Relaxed structures: C2/m Ni3Sn4(001) on F-43m GaSb(100)

3 cells of Ni3Sn4(001) on 4 of GaSb(100), with [130] along [01-1]; the film is strained by +0.8% and +0.7% in the plane and −0.5% along its normal. The learned potential PET-MAD placed the film on the substrate, for up to three pairs of terminations. DFT then relaxed up to 6 Å on each side of the interface, with the rest of the substrate held and the rest of the film rigid, and the same atoms of each slab alone.

The interface (32 Ga, 27 Ni, 32 Sb and 36 Sn atoms), relaxed in r2SCAN+rVV10:
127
Lattice="0 8.6404 0 -8.6404 0 0 0 0 50.4" pbc="T T F"
Ga -8.632 -0.001 6.57
Ga -4.312 4.32 6.57
Sb -6.141 0 6.685
Sb -2.484 0.003 6.69
Sb -6.805 4.323 6.69
Sb -1.821 4.32 6.685
Ga -6.482 2.159 8.292
Ga -2.161 2.16 8.295
Ga -6.481 6.48 8.295
Ga -2.162 6.48 8.292
Sb -4.321 2.171 9.866
Sb 0 2.151 9.866
Sb -4.32 6.472 9.866
Sb -0.001 6.491 9.866
Ga -4.32 0 11.385
Ga 0 0 11.385
Ga -4.32 4.32 11.385
Ga 0 4.32 11.385
Sb -6.48 0 12.913
Sb -2.16 0 12.913
Sb -6.48 4.32 12.913
Sb -2.16 4.32 12.913
Ga -6.48 2.16 14.44
Ga -2.16 2.16 14.44
Ga -6.48 6.48 14.44
Ga -2.16 6.48 14.44
Sb -4.32 2.16 15.967
Sb 0 2.16 15.967
Sb -4.32 6.48 15.967
Sb 0 6.48 15.967
Ga -4.32 0 17.495
Ga 0 0 17.495
Ga -4.32 4.32 17.495
Ga 0 4.32 17.495
Sb -6.48 0 19.022
Sb -2.16 0 19.022
Sb -6.48 4.32 19.022
Sb -2.16 4.32 19.022
Ga -6.48 2.16 20.55
Ga -2.16 2.16 20.55
Ga -6.48 6.48 20.55
Ga -2.16 6.48 20.55
Sb -4.32 2.16 22.077
Sb 0 2.16 22.077
Sb -4.32 6.48 22.077
Sb 0 6.48 22.077
Ga -4.32 0 23.605
Ga 0 0 23.605
Ga -4.32 4.32 23.605
Ga 0 4.32 23.605
Sb -6.463 0.01 25.109
Sb -6.488 4.324 25.094
Sb -2.19 0.004 25.18
Sb -2.135 4.258 25.155
Ga -6.469 2.177 26.613
Ga -6.424 6.481 26.597
Ga -2.078 6.425 26.668
Ga -2.212 2.149 26.813
Sb -4.309 6.348 28.145
Sb -8.546 1.948 28.201
Sb -8.525 6.602 28.186
Sb -4.491 2.457 28.351
Ga -3.577 0.048 29.079
Ga -0.547 4.292 29.374
Sn -8.417 0.138 30.655
Ni -8.122 6.129 30.695
Sn -2.47 3.107 30.837
Ni -5.04 3.186 30.84
Sn -5.468 5.752 30.778
Ni -2.309 0.451 30.972
Sn -7.577 3.425 31.423
Sn -2.051 6.536 31.408
Sn -4.917 0.69 31.485
Ni -6.589 7.636 32.239
Ni -0.738 1.881 32.414
Ni -3.643 4.84 32.388
Sn -8.225 5.954 33.275
Sn -2.426 0.241 33.443
Sn -5.266 3.133 33.383
Sn -7.623 0.766 33.9
Sn -1.864 3.68 33.895
Sn -4.788 6.581 33.888
Ni -5.024 0.54 34.094
Ni -7.868 3.431 34.058
Ni -2.122 6.298 34.076
Ni -6.164 2.266 35.698
Ni -0.404 5.146 35.698
Ni -3.284 8.026 35.698
Sn -3.502 2.05 35.807
Sn -6.382 4.931 35.807
Sn -0.622 7.811 35.807
Sn -0.067 2.611 36.436
Sn -2.947 5.491 36.436
Sn -5.827 8.371 36.436
Ni -1.73 0.96 37.375
Ni -4.61 3.84 37.375
Ni -7.49 6.721 37.375
Sn -6.273 2.195 38.317
Sn -0.513 5.075 38.317
Sn -3.393 7.955 38.317
Sn -2.836 2.756 38.94
Sn -5.716 5.637 38.94
Sn -8.596 8.517 38.94
Ni -0.176 2.54 39.054
Ni -3.056 5.42 39.054
Ni -5.936 8.301 39.054
Ni -7.096 1.374 40.682
Ni -1.336 4.254 40.682
Ni -4.216 7.134 40.682
Sn -4.467 1.121 40.847
Sn -7.348 4.001 40.847
Sn -1.587 6.881 40.847
Sn -1.007 1.702 41.362
Sn -3.888 4.582 41.362
Sn -6.768 7.462 41.362
Ni -2.698 0.008 42.39
Ni -5.579 2.889 42.39
Ni -8.459 5.769 42.39
Sn -7.222 1.247 43.43
Sn -1.462 4.127 43.43
Sn -4.342 7.008 43.43
Ni -1.154 1.553 43.8
Ni -4.034 4.433 43.8
Ni -6.914 7.314 43.8
Sn -3.706 1.882 43.878
Sn -6.586 4.763 43.878
Sn -0.826 7.643 43.878

The strained slab of C2/m Ni3Sn4(001) alone (27 Ni and 36 Sn atoms), relaxed in r2SCAN+rVV10:
63
Lattice="0 8.6404 0 -8.6404 0 0 0 0 26.88" pbc="T T F"
Sn -8.343 0.038 6.924
Sn -2.583 2.918 6.924
Sn -5.463 5.798 6.924
Ni -2.26 0.359 7.017
Ni -5.141 3.24 7.017
Ni -8.021 6.12 7.017
Sn -4.826 0.674 7.403
Sn -7.707 3.554 7.404
Sn -1.946 6.434 7.403
Ni -0.724 1.897 8.428
Ni -3.604 4.778 8.429
Ni -6.484 7.658 8.429
Sn -2.413 0.207 9.449
Sn -5.293 3.087 9.449
Sn -8.173 5.967 9.449
Sn -7.614 0.767 9.959
Sn -1.853 3.647 9.959
Sn -4.734 6.527 9.959
Ni -4.982 0.517 10.119
Ni -7.862 3.398 10.119
Ni -2.102 6.278 10.119
Ni -6.13 2.244 11.763
Ni -0.37 5.124 11.763
Ni -3.25 8.004 11.763
Sn -3.468 2.028 11.871
Sn -6.348 4.908 11.871
Sn -0.588 7.789 11.871
Sn -0.033 2.588 12.501
Sn -2.913 5.468 12.501
Sn -5.793 8.349 12.501
Ni -1.696 0.938 13.44
Ni -4.576 3.818 13.44
Ni -7.457 6.698 13.44
Sn -6.24 2.173 14.382
Sn -0.48 5.053 14.382
Sn -3.36 7.933 14.382
Sn -2.802 2.734 15.005
Sn -5.682 5.615 15.005
Sn -8.562 8.495 15.005
Ni -0.143 2.518 15.119
Ni -3.023 5.398 15.119
Ni -5.903 8.278 15.119
Ni -7.063 1.352 16.747
Ni -1.302 4.232 16.747
Ni -4.182 7.112 16.747
Sn -4.434 1.098 16.911
Sn -7.314 3.978 16.911
Sn -1.554 6.859 16.911
Sn -0.974 1.68 17.427
Sn -3.854 4.56 17.427
Sn -6.734 7.44 17.427
Ni -5.545 2.866 18.455
Ni -8.425 5.747 18.455
Ni -2.665 8.627 18.455
Sn -7.188 1.225 19.494
Sn -1.428 4.105 19.494
Sn -4.308 6.985 19.494
Ni -1.12 1.531 19.865
Sn -3.672 1.86 19.942
Ni -4 4.411 19.865
Sn -6.552 4.74 19.942
Ni -6.881 7.291 19.865
Sn -0.792 7.62 19.942
